Relaxed structures from a DFT study of Hf(OtBu)4 adsorbed on TiN(111), with a full layer of O in the places of the next N

They can include metastable forms and reference structures, such as a clean host or a free molecule. Learned potentials proposed many of the starting structures, and made any amorphous part.

A slab (C16H36HfN57O42Ti76), relaxed in r2SCAN+rVV10 with the first 76 atoms held:
228
Lattice="13.0203 0 0 -6.5102 11.2759 0 0 0 33" pbc="T T F"
O 1.713 0.198 5
O 6.853 0.791 5
O 11.992 1.385 5
O 4.112 1.978 5
O 9.251 2.572 5
O 1.371 3.165 5
O 6.51 3.759 5
O -1.371 4.352 5
O 3.769 4.946 5
O 8.909 5.539 5
O 1.028 6.133 5
O 6.168 6.726 5
O -1.713 7.319 5
O 3.426 7.913 5
O -4.454 8.506 5
O 0.685 9.1 5
O 5.825 9.693 5
O -2.056 10.287 5
O 3.084 10.88 5
Ti 3.426 0.396 5.95
Ti 8.566 0.989 5.95
Ti 0.685 1.583 5.95
Ti 5.825 2.176 5.95
Ti 10.964 2.769 5.95
Ti 3.084 3.363 5.95
Ti 8.223 3.957 5.95
Ti 0.343 4.55 5.95
Ti 5.482 5.143 5.95
Ti -2.398 5.737 5.95
Ti 2.741 6.33 5.95
Ti 7.881 6.924 5.95
Ti 0 7.517 5.95
Ti 5.14 8.111 5.95
Ti -2.741 8.704 5.95
Ti 2.398 9.298 5.95
Ti -5.482 9.891 5.95
Ti -0.343 10.485 5.95
Ti 4.797 11.078 5.95
N 0 0 7.17
N 5.14 0.594 7.17
N 10.279 1.187 7.17
N 2.398 1.78 7.17
N 7.538 2.374 7.17
N -0.343 2.967 7.17
N 4.797 3.561 7.17
N 9.937 4.154 7.17
N 2.056 4.748 7.17
N 7.195 5.341 7.17
N -0.685 5.935 7.17
N 4.454 6.528 7.17
N -3.426 7.122 7.17
N 1.713 7.715 7.17
N 6.853 8.309 7.17
N -1.028 8.902 7.17
N 4.112 9.495 7.17
N -3.769 10.089 7.17
N 1.371 10.682 7.17
Ti 1.713 0.198 8.389
Ti 6.853 0.791 8.389
Ti 11.992 1.385 8.389
Ti 4.112 1.978 8.389
Ti 9.251 2.572 8.389
Ti 1.371 3.165 8.389
Ti 6.51 3.759 8.389
Ti -1.371 4.352 8.389
Ti 3.769 4.946 8.389
Ti 8.909 5.539 8.389
Ti 1.028 6.133 8.389
Ti 6.168 6.726 8.389
Ti -1.713 7.319 8.389
Ti 3.426 7.913 8.389
Ti -4.454 8.506 8.389
Ti 0.685 9.1 8.389
Ti 5.825 9.693 8.389
Ti -2.056 10.287 8.389
Ti 3.084 10.88 8.389
N 3.416 0.399 9.611
N 8.548 0.986 9.597
N 0.686 1.584 9.608
N 5.822 2.176 9.607
N 10.973 2.77 9.611
N 3.078 3.354 9.613
N 8.231 3.954 9.611
N 0.344 4.539 9.61
N 5.478 5.138 9.611
N -2.397 5.735 9.609
N 2.748 6.346 9.598
N 7.88 6.928 9.611
N -0.002 7.509 9.612
N 5.141 8.111 9.605
N -2.728 8.69 9.598
N 2.406 9.299 9.611
N -5.485 9.898 9.612
N -0.349 10.49 9.613
N 4.806 11.085 9.608
Ti 5.106 0.603 10.824
Ti 10.238 1.185 10.777
Ti 7.526 2.373 10.812
Ti 4.778 3.547 10.832
Ti 9.954 4.149 10.833
Ti 2.074 4.785 10.784
Ti 7.198 5.338 10.794
Ti -0.675 5.901 10.823
Ti 4.459 6.539 10.814
Ti -3.42 7.114 10.819
Ti 1.709 7.723 10.813
Ti 6.848 8.324 10.831
Ti -1.018 8.899 10.815
Ti 4.139 9.515 10.817
Ti -3.743 10.051 10.783
Ti 1.368 10.676 10.817
Ti 0.018 0.042 10.868
Ti 2.356 1.771 10.879
Ti -0.317 2.931 10.879
N 1.75 0.151 12.01
N 11.938 1.382 12.007
N 1.394 3.215 12.018
N 5.826 9.687 12.049
N 3.075 10.888 12.048
N 6.844 0.789 12.058
N 4.109 1.974 12.058
N 9.251 2.561 12.054
N 6.511 3.759 12.055
N -1.368 4.349 12.059
N 3.759 4.95 12.052
N 8.908 5.535 12.06
N 1.038 6.128 12.056
N 6.17 6.728 12.057
N -1.71 7.312 12.059
N 3.431 7.921 12.058
N -4.441 8.507 12.054
N 0.686 9.099 12.063
N -2.062 10.277 12.059
Ti 3.388 0.399 13.23
Ti 11.001 2.737 13.223
Ti 3.042 3.343 13.225
Ti 0.362 4.507 13.226
Ti -5.465 9.923 13.198
Ti 4.815 11.111 13.181
Ti 8.603 0.999 13.33
Ti 5.798 2.165 13.316
Ti 8.233 3.96 13.3
Ti 5.484 5.135 13.279
Ti -2.374 5.71 13.322
Ti 2.729 6.286 13.321
Ti 7.879 6.925 13.292
Ti -0.002 7.508 13.293
Ti 5.151 8.139 13.341
Ti -2.766 8.732 13.342
Ti 2.409 9.288 13.298
Ti -0.341 10.491 13.3
O 5.139 0.591 14.227
O 10.281 1.184 14.232
O 7.532 2.367 14.226
O 4.797 3.563 14.205
O 9.934 4.148 14.223
O 7.192 5.338 14.232
O -0.681 5.933 14.223
O 4.456 6.539 14.218
O -3.417 7.117 14.232
O 1.719 7.711 14.231
O 6.851 8.311 14.228
O -1.031 8.896 14.233
O 4.117 9.501 14.228
O 1.375 10.687 14.228
O 0.013 0.024 14.345
O 2.056 4.74 14.254
O -3.779 10.089 14.25
O 2.383 1.774 14.416
O -0.328 2.945 14.415
Ti 0.685 1.555 15.012
H 11.263 0.14 16.006
H 3.959 4.888 16.036
H 4.755 2.35 16.248
H 6.855 9.96 16.227
H -1.445 4.408 16.285
H 0.842 5.595 16.412
H -2.259 5.9 16.753
H 5.427 5.346 16.903
H 0.038 7.092 16.884
O 0.582 1.327 17.003
C 4.387 5.035 17.022
C 11.328 0.391 17.058
H 6.173 2.934 17.121
C -1.774 5.001 17.138
H 10.96 1.41 17.198
C 5.131 2.625 17.23
C 0.462 6.161 17.265
C 6.857 10.178 17.292
H 3.834 5.835 17.52
C 12.736 0.247 17.597
H 4.155 10.983 17.59
H -2.508 4.424 17.705
H -5.136 10.14 17.66
O 2.918 3.316 17.76
C 4.291 3.748 17.82
H 6.283 9.391 17.787
H 5.093 1.744 17.877
H 1.299 6.401 17.924
C -0.588 5.36 18.02
O 0.013 4.121 18.437
Hf 1.288 2.731 18.485
H -1.518 7.036 19.005
C 12.722 0.484 19.097
C 4.651 3.981 19.281
C -1.04 6.093 19.276
H -0.742 1.457 19.356
H 5.686 4.322 19.357
H 0.692 0.381 19.549
H 5.577 11.015 19.576
H 4.002 4.746 19.716
H -1.758 5.487 19.833
H 4.543 3.061 19.856
H -0.187 6.309 19.922
O 1.701 2.414 20.337
H -0.22 3.81 21.506
H 1.293 4.722 21.57
C 1.548 2.587 21.741
H -0.199 1.31 21.87
H 3.469 3.55 21.972
C 0.759 3.867 21.987
H 1.344 0.458 22.07
H 3.517 1.787 22.128
C 0.802 1.377 22.299
C 2.937 2.682 22.362
H 0.613 4.035 23.056
H 0.703 1.456 23.383
H 2.866 2.776 23.447

The free adsorbate (C16H36HfO4), relaxed in r2SCAN+rVV10:
57
C16H36HfO4
Hf 0.101 -0.243 -0.132
C -2.268 3.101 0.528
C -1.845 2.35 -0.732
C -0.882 3.192 -1.564
C -3.064 1.95 -1.557
O -1.178 1.17 -0.334
H -2.793 4.024 0.275
H -2.93 2.477 1.13
H -1.39 3.351 1.127
H -0.002 3.448 -0.971
H -1.356 4.116 -1.899
H -0.554 2.63 -2.44
H -2.752 1.388 -2.439
H -3.622 2.83 -1.884
H -3.727 1.319 -0.962
C 3.016 1.551 -2.551
C 3.021 0.696 -1.288
C 3.419 1.531 -0.073
C 3.956 -0.499 -1.448
O 1.711 0.207 -1.087
H 2.322 2.385 -2.435
H 4.01 1.951 -2.758
H 2.696 0.953 -3.406
H 4.432 1.926 -0.178
H 2.731 2.371 0.045
H 3.376 0.918 0.83
H 3.936 -1.113 -0.546
H 3.636 -1.112 -2.291
H 4.983 -0.172 -1.623
C 1.816 -0.566 3.709
C 0.42 -0.327 3.145
C -0.557 -1.383 3.655
C -0.071 1.075 3.496
O 0.492 -0.435 1.738
H 1.814 -0.505 4.799
H 2.174 -1.555 3.417
H 2.51 0.181 3.322
H -0.216 -2.378 3.364
H -1.546 -1.217 3.225
H -0.641 -1.347 4.743
H -0.148 1.207 4.577
H 0.622 1.822 3.103
H -1.053 1.25 3.052
C -2.463 -2.342 -2.288
C -1.517 -2.902 -1.229
C -0.693 -4.054 -1.797
C -2.296 -3.353 0.003
O -0.627 -1.876 -0.843
H -3.176 -3.1 -2.619
H -3.018 -1.495 -1.881
H -1.894 -1.998 -3.153
H -0.111 -3.71 -2.654
H -1.337 -4.874 -2.119
H -0.002 -4.429 -1.04
H -2.987 -4.162 -0.241
H -2.871 -2.518 0.409
H -1.607 -3.704 0.773

A slab (C16H36HfN57O42Ti76), relaxed in rev-vdW-DF2 with the first 76 atoms held:
228
Lattice="13.0385 0 0 -6.5193 11.2917 0 0 0 33.0462" pbc="T T F"
O 1.715 0.198 5.007
O 6.863 0.792 5.007
O 12.009 1.387 5.007
O 4.118 1.981 5.007
O 9.264 2.576 5.007
O 1.373 3.169 5.007
O 6.519 3.764 5.007
O -1.373 4.358 5.007
O 3.774 4.953 5.007
O 8.921 5.547 5.007
O 1.029 6.142 5.007
O 6.177 6.735 5.007
O -1.715 7.329 5.007
O 3.431 7.924 5.007
O -4.46 8.518 5.007
O 0.686 9.113 5.007
O 5.833 9.707 5.007
O -2.059 10.301 5.007
O 3.088 10.895 5.007
Ti 3.431 0.397 5.958
Ti 8.578 0.99 5.958
Ti 0.686 1.585 5.958
Ti 5.833 2.179 5.958
Ti 10.979 2.773 5.958
Ti 3.088 3.368 5.958
Ti 8.234 3.962 5.958
Ti 0.344 4.556 5.958
Ti 5.49 5.15 5.958
Ti -2.401 5.745 5.958
Ti 2.745 6.339 5.958
Ti 7.892 6.934 5.958
Ti 0 7.527 5.958
Ti 5.147 8.122 5.958
Ti -2.745 8.716 5.958
Ti 2.401 9.311 5.958
Ti -5.49 9.905 5.958
Ti -0.344 10.5 5.958
Ti 4.804 11.094 5.958
N 0 0 7.18
N 5.147 0.595 7.18
N 10.293 1.189 7.18
N 2.401 1.782 7.18
N 7.549 2.377 7.18
N -0.344 2.971 7.18
N 4.804 3.566 7.18
N 9.951 4.16 7.18
N 2.059 4.755 7.18
N 7.205 5.348 7.18
N -0.686 5.943 7.18
N 4.46 6.537 7.18
N -3.431 7.132 7.18
N 1.715 7.726 7.18
N 6.863 8.321 7.18
N -1.029 8.915 7.18
N 4.118 9.508 7.18
N -3.774 10.103 7.18
N 1.373 10.697 7.18
Ti 1.715 0.198 8.401
Ti 6.863 0.792 8.401
Ti 12.009 1.387 8.401
Ti 4.118 1.981 8.401
Ti 9.264 2.576 8.401
Ti 1.373 3.169 8.401
Ti 6.519 3.764 8.401
Ti -1.373 4.358 8.401
Ti 3.774 4.953 8.401
Ti 8.921 5.547 8.401
Ti 1.029 6.142 8.401
Ti 6.177 6.735 8.401
Ti -1.715 7.329 8.401
Ti 3.431 7.924 8.401
Ti -4.46 8.518 8.401
Ti 0.686 9.113 8.401
Ti 5.833 9.707 8.401
Ti -2.059 10.301 8.401
Ti 3.088 10.895 8.401
N 3.421 0.4 9.624
N 8.56 0.988 9.61
N 0.687 1.586 9.621
N 5.83 2.179 9.62
N 10.988 2.774 9.623
N 3.082 3.359 9.625
N 8.241 3.96 9.624
N 0.345 4.546 9.622
N 5.486 5.146 9.624
N -2.401 5.743 9.622
N 2.752 6.354 9.611
N 7.891 6.937 9.624
N -0.002 7.521 9.625
N 5.148 8.122 9.618
N -2.733 8.703 9.611
N 2.408 9.312 9.624
N -5.492 9.912 9.624
N -0.348 10.504 9.626
N 4.813 11.1 9.62
Ti 5.117 0.602 10.84
Ti 10.255 1.186 10.793
Ti 7.537 2.377 10.831
Ti 4.786 3.554 10.845
Ti 9.966 4.155 10.846
Ti 2.075 4.79 10.801
Ti 7.207 5.346 10.814
Ti -0.677 5.914 10.837
Ti 4.464 6.547 10.831
Ti -3.426 7.126 10.835
Ti 1.712 7.731 10.829
Ti 6.858 8.334 10.844
Ti -1.022 8.912 10.832
Ti 4.14 9.526 10.833
Ti -3.75 10.068 10.799
Ti 1.37 10.693 10.834
Ti 0.017 0.038 10.879
Ti 2.362 1.775 10.891
Ti -0.32 2.938 10.889
N 1.749 0.156 12.028
N 11.96 1.385 12.024
N 1.393 3.215 12.035
N 6.855 0.79 12.074
N 4.113 1.977 12.072
N 9.264 2.567 12.068
N 6.52 3.764 12.07
N -1.37 4.355 12.072
N 3.764 4.955 12.067
N 8.92 5.543 12.075
N 1.038 6.136 12.07
N 6.178 6.738 12.073
N -1.713 7.325 12.074
N 3.435 7.931 12.073
N -4.449 8.52 12.068
N 0.686 9.113 12.077
N 5.834 9.702 12.063
N -2.065 10.294 12.075
N 3.08 10.902 12.063
Ti 3.393 0.397 13.249
Ti 11.011 2.741 13.241
Ti 3.046 3.353 13.245
Ti 0.364 4.517 13.242
Ti -5.47 9.936 13.216
Ti 4.817 11.128 13.198
Ti 8.61 0.999 13.342
Ti 5.805 2.172 13.328
Ti 8.245 3.966 13.322
Ti 5.491 5.141 13.294
Ti -2.381 5.72 13.332
Ti 2.734 6.301 13.335
Ti 7.888 6.936 13.312
Ti -0.004 7.518 13.309
Ti 2.414 9.301 13.317
Ti -0.344 10.509 13.322
Ti 5.158 8.149 13.356
Ti -2.767 8.741 13.354
O 4.801 3.568 14.236
O -0.682 5.94 14.247
O 4.461 6.547 14.246
O 5.144 0.593 14.255
O 10.297 1.186 14.256
O 7.543 2.372 14.254
O 9.95 4.154 14.25
O 2.056 4.747 14.28
O 7.203 5.346 14.26
O -3.423 7.128 14.258
O 1.719 7.723 14.257
O 6.861 8.325 14.256
O -1.032 8.91 14.261
O 4.124 9.516 14.255
O -3.785 10.105 14.275
O 1.376 10.701 14.256
O 0.012 0.028 14.37
O 2.383 1.778 14.442
O -0.331 2.952 14.439
Ti 0.681 1.561 15.053
H 11.276 0.174 16.047
H 4.086 4.912 16.134
H 4.811 2.356 16.312
H 6.881 9.988 16.267
H -1.549 4.66 16.353
H 0.802 5.796 16.393
H -2.281 6.173 16.928
H 0.056 7.299 16.977
C 11.336 0.385 17.116
O 0.568 1.354 17.063
C 4.492 5.036 17.142
H 5.548 5.336 17.053
H 6.239 2.881 17.231
H 10.938 1.396 17.298
C 5.179 2.597 17.315
C -1.803 5.237 17.252
C 0.481 6.335 17.295
C 6.883 10.205 17.34
H 3.936 5.843 17.642
H 4.162 10.95 17.621
C 12.751 0.253 17.657
H -5.119 10.18 17.708
O 2.972 3.332 17.848
H -2.527 4.659 17.846
H 6.319 9.4 17.837
H 5.105 1.695 17.943
C 4.359 3.733 17.922
H 1.366 6.53 17.92
C -0.548 5.519 18.075
O 0.041 4.24 18.387
Hf 1.281 2.814 18.508
C 12.728 0.474 19.163
H -1.355 7.181 19.21
H -0.765 1.447 19.429
C 4.721 3.939 19.392
C -0.898 6.198 19.398
H 5.779 4.229 19.478
H 0.685 0.378 19.622
H 5.569 11.004 19.631
H 4.106 4.737 19.834
H 4.565 3.013 19.966
H -1.613 5.587 19.969
H 0.007 6.348 20.007
O 1.585 2.531 20.391
H -0.455 3.838 21.467
H 1.886 4.829 21.689
H -0.709 2.093 21.752
C 1.379 2.721 21.792
C -0.111 2.969 22.046
H 3.269 3.761 22.052
H 1.266 0.582 22.174
C 2.201 3.931 22.241
H 2.911 1.264 22.281
C 1.851 1.452 22.506
H -0.297 3.165 23.112
H 2.061 4.117 23.317
H 1.736 1.55 23.595

A slab (C16H36HfN57O42Ti76), relaxed in vdW-DF2 with the first 76 atoms held:
228
Lattice="13.3432 0 0 -6.6716 11.5556 0 0 0 33.8184" pbc="T T F"
O 1.756 0.203 5.124
O 7.023 0.811 5.124
O 12.289 1.419 5.124
O 4.214 2.027 5.124
O 9.48 2.636 5.124
O 1.405 3.243 5.124
O 6.671 3.852 5.124
O -1.405 4.46 5.124
O 3.862 5.069 5.124
O 9.13 5.676 5.124
O 1.054 6.285 5.124
O 6.321 6.893 5.124
O -1.756 7.5 5.124
O 3.511 8.109 5.124
O -4.564 8.717 5.124
O 0.702 9.326 5.124
O 5.97 9.933 5.124
O -2.107 10.542 5.124
O 3.16 11.15 5.124
Ti 3.511 0.406 6.098
Ti 8.778 1.014 6.098
Ti 0.702 1.622 6.098
Ti 5.97 2.23 6.098
Ti 11.236 2.838 6.098
Ti 3.16 3.446 6.098
Ti 8.427 4.055 6.098
Ti 0.351 4.663 6.098
Ti 5.618 5.271 6.098
Ti -2.457 5.879 6.098
Ti 2.809 6.487 6.098
Ti 8.076 7.096 6.098
Ti 0 7.703 6.098
Ti 5.267 8.312 6.098
Ti -2.809 8.92 6.098
Ti 2.458 9.529 6.098
Ti -5.618 10.136 6.098
Ti -0.352 10.745 6.098
Ti 4.916 11.353 6.098
N 0 0 7.348
N 5.268 0.609 7.348
N 10.534 1.216 7.348
N 2.458 1.824 7.348
N 7.725 2.433 7.348
N -0.352 3.041 7.348
N 4.916 3.649 7.348
N 10.183 4.257 7.348
N 2.107 4.866 7.348
N 7.373 5.473 7.348
N -0.702 6.082 7.348
N 4.564 6.69 7.348
N -3.511 7.299 7.348
N 1.756 7.906 7.348
N 7.023 8.515 7.348
N -1.054 9.123 7.348
N 4.214 9.73 7.348
N -3.862 10.339 7.348
N 1.405 10.947 7.348
Ti 1.756 0.203 8.597
Ti 7.023 0.811 8.597
Ti 12.289 1.419 8.597
Ti 4.214 2.027 8.597
Ti 9.48 2.636 8.597
Ti 1.405 3.243 8.597
Ti 6.671 3.852 8.597
Ti -1.405 4.46 8.597
Ti 3.862 5.069 8.597
Ti 9.13 5.676 8.597
Ti 1.054 6.285 8.597
Ti 6.321 6.893 8.597
Ti -1.756 7.5 8.597
Ti 3.511 8.109 8.597
Ti -4.564 8.717 8.597
Ti 0.702 9.326 8.597
Ti 5.97 9.933 8.597
Ti -2.107 10.542 8.597
Ti 3.16 11.15 8.597
N 3.501 0.407 9.848
N 8.758 1.012 9.836
N 0.704 1.625 9.844
N 5.965 2.231 9.845
N 11.243 2.84 9.849
N 3.155 3.438 9.849
N 8.436 4.05 9.85
N 0.355 4.652 9.847
N -2.456 5.877 9.848
N 2.817 6.505 9.837
N 5.268 8.313 9.842
N -2.795 8.905 9.836
N 2.466 9.532 9.85
N -5.621 10.142 9.849
N 4.924 11.361 9.845
N 5.612 5.267 9.851
N 8.076 7.101 9.851
N -0.003 7.693 9.851
N -0.358 10.75 9.852
Ti 10.485 1.215 11.04
Ti 7.379 5.468 11.05
Ti 0.023 0.057 11.14
Ti 5.225 0.622 11.086
Ti 7.704 2.432 11.088
Ti 4.89 3.635 11.102
Ti 10.202 4.254 11.106
Ti 2.131 4.91 11.052
Ti -0.689 6.038 11.089
Ti 4.573 6.714 11.088
Ti -3.5 7.291 11.092
Ti 1.748 7.922 11.08
Ti 7.012 8.533 11.1
Ti -1.04 9.118 11.087
Ti 4.25 9.755 11.084
Ti -3.834 10.293 11.05
Ti 1.399 10.941 11.091
Ti 2.403 1.811 11.161
Ti -0.321 2.995 11.16
N 1.799 0.148 12.295
N 7.008 0.809 12.349
N 12.223 1.415 12.293
N 1.434 3.305 12.304
N 6.673 3.856 12.345
N 3.849 5.074 12.347
N 1.068 6.279 12.349
N 6.325 6.897 12.349
N -1.75 7.489 12.349
N 3.52 8.123 12.348
N -4.547 8.722 12.35
N 5.97 9.927 12.347
N 3.153 11.165 12.344
N 4.21 2.023 12.353
N 9.481 2.621 12.352
N -1.401 4.456 12.355
N 9.127 5.669 12.353
N 0.704 9.325 12.355
N -2.117 10.53 12.354
Ti 11.287 2.809 13.55
Ti -5.607 10.184 13.51
Ti 4.945 11.393 13.498
Ti 3.467 0.42 13.556
Ti 3.112 3.412 13.555
Ti 8.442 4.07 13.644
Ti 0.364 4.604 13.553
Ti 5.624 5.248 13.592
Ti 8.067 7.092 13.605
Ti -0.001 7.696 13.608
Ti 2.46 9.508 13.615
Ti -0.344 10.752 13.619
Ti 8.834 1.025 13.704
Ti 5.936 2.209 13.665
Ti -2.424 5.855 13.67
Ti 2.786 6.422 13.675
Ti 5.273 8.34 13.737
Ti -2.842 8.959 13.726
O 4.918 3.647 14.539
O 5.267 0.609 14.565
O 10.537 1.212 14.581
O 7.72 2.425 14.562
O 10.182 4.26 14.563
O 2.108 4.859 14.598
O 7.371 5.469 14.567
O -0.699 6.08 14.556
O 4.564 6.706 14.558
O -3.497 7.3 14.567
O 1.768 7.899 14.562
O 7.011 8.516 14.565
O -1.066 9.116 14.568
O 4.224 9.73 14.566
O -3.872 10.335 14.593
O 1.413 10.961 14.562
O 0.023 0.046 14.687
O 2.42 1.816 14.769
O -0.325 3.005 14.769
Ti 0.698 1.594 15.406
H 11.651 0.143 16.456
H 4.323 4.986 16.525
H 0.886 6.096 16.65
H 7.19 10.275 16.601
H 5.06 2.406 16.666
H -1.534 5.044 16.774
H 0.265 7.589 17.361
C 11.71 0.285 17.528
O 0.617 1.391 17.463
C 4.723 5.096 17.529
H 5.768 5.409 17.451
H -2.13 6.554 17.47
H 6.486 2.932 17.569
C 0.671 6.6 17.59
C 5.437 2.638 17.659
C -1.676 5.589 17.707
C 7.2 10.451 17.672
H 11.268 1.253 17.778
H 4.159 5.881 18.041
H -5.107 10.475 18.018
H 4.431 11.056 17.989
C 13.142 0.187 18.062
H 1.61 6.729 18.138
H 6.699 9.603 18.147
O 3.199 3.349 18.217
H 5.379 1.734 18.273
C 4.608 3.768 18.294
H -2.365 5.024 18.34
C -0.328 5.782 18.425
O 0.241 4.442 18.615
Hf 1.418 2.935 18.803
C 13.127 0.338 19.587
H -0.958 7.396 19.737
C 4.973 3.952 19.779
C -0.523 6.397 19.824
H -0.696 1.27 19.899
H 6.025 4.235 19.869
H 0.782 0.277 20.022
H 5.864 11.077 20.006
H 4.365 4.74 20.23
H 4.816 3.024 20.334
H 0.436 6.483 20.342
H -1.194 5.779 20.426
O 1.582 2.597 20.716
H -0.5 3.771 21.924
H 1.784 4.957 21.962
C 1.444 2.814 22.146
H -0.59 2.025 22.223
H 3.255 4.017 22.276
C -0.057 2.942 22.48
C 2.195 4.109 22.516
H 1.545 0.679 22.574
H 3.119 1.493 22.575
C 2.069 1.595 22.856
H -0.198 3.129 23.548
H 2.098 4.317 23.585
H 2.008 1.708 23.941
